Hexagonal La2AgCd3 from first principles

This crystal was built from La2AgIn3 (P3m1; itself a constructed crystal) by replacing In by Cd.

How was it computed?
PBEsol: plane-wave DFT (our DFT code), gave the structure
HSE06: hybrid DFT (our DFT code), relaxed for itself

Computing times, on virtual CPUs of a shared AMD EPYC server
Method | k-points | One run
PBEsol (our DFT code) | 8×8×5 | 41 s on 1 CPU
r2SCAN (our DFT code) | 8×8×5 | 47 s on 1 CPU
SCAN+rVV10 (VASP) | 8×8×5 | not given
HSE06 (our DFT code) | 7×7×4 | 59 s on 4 CPUs
HISS+SOC (our DFT code) | 7×7×4 | 3.4 min on 16 CPUs
One run is the wall time to compute the 6-atom cell from scratch, at fixed geometry with those k-points, plus any analysis of its bands, orbitals and charges, which differs between methods.

The plasma energy is the unscreened one, from the bands' slopes on the Fermi surface, which was sampled on a fine grid of its own, and not on the k-mesh. It is not the plasmon's energy, which is shifted by transitions between bands. Among metals that have been measured, Drude fits to optical data mostly come within 10% of such values for simple and noble metals. They are up to about 40% lower for transition metals and their compounds, and lower still for strongly correlated ones. The mean over directions is a root mean square. The resistivity is only the part that phonons cause in a perfect, ordered crystal, by the Boltzmann equation with harmonic phonons and no thermal expansion. In tests, half of 74 compounds measured 1.1 to 2 times r2SCAN's value, or 1.2 to 2.1 times PBEsol's, in part from their defects. A quarter measured more, carbides often several times as much, and a few about a third less than was computed. The mean over directions is the inverse of the mean conductivity, and is near a polycrystal's value. HSE06 tends to make a metal's bands too wide and its moments too large, so a GGA is often nearer to measurement.

Where are the atoms?
The crystal is hexagonal (P-6m2). Its primitive cell in extended XYZ format, in Å:
6
Lattice="5.0069 0 0 -2.5034 4.3361 0 0 0 6.7896" pbc="T T T"
Ag 0 2.891 1.584
Cd 0 2.891 4.979
Cd 2.503 1.445 1.584
Cd 2.503 1.445 4.979
La 0 0 6.77
La 0 0 3.187

What does the calculation predict?
Method | Formation energy (eV/atom) | Volume per atom (Å³) | Resistivity from phonons at 300 K (mean over directions), in μΩ cm | Drude plasma energy (mean over directions), in eV
PBEsol | −0.353 | 24.57 | 56.9 | 3.51
HSE06 | −0.382 | 26.35 | n/a | n/a

It has no band gap in PBEsol. It has none in HSE06 or HISS+SOC either.

What is known of its stability?
At 0 K, PBEsol finds no imaginary vibration in a supercell of 48 atoms, though r2SCAN in our DFT code finds an imaginary vibration in a supercell of 48 atoms, which may only come from too few k-points.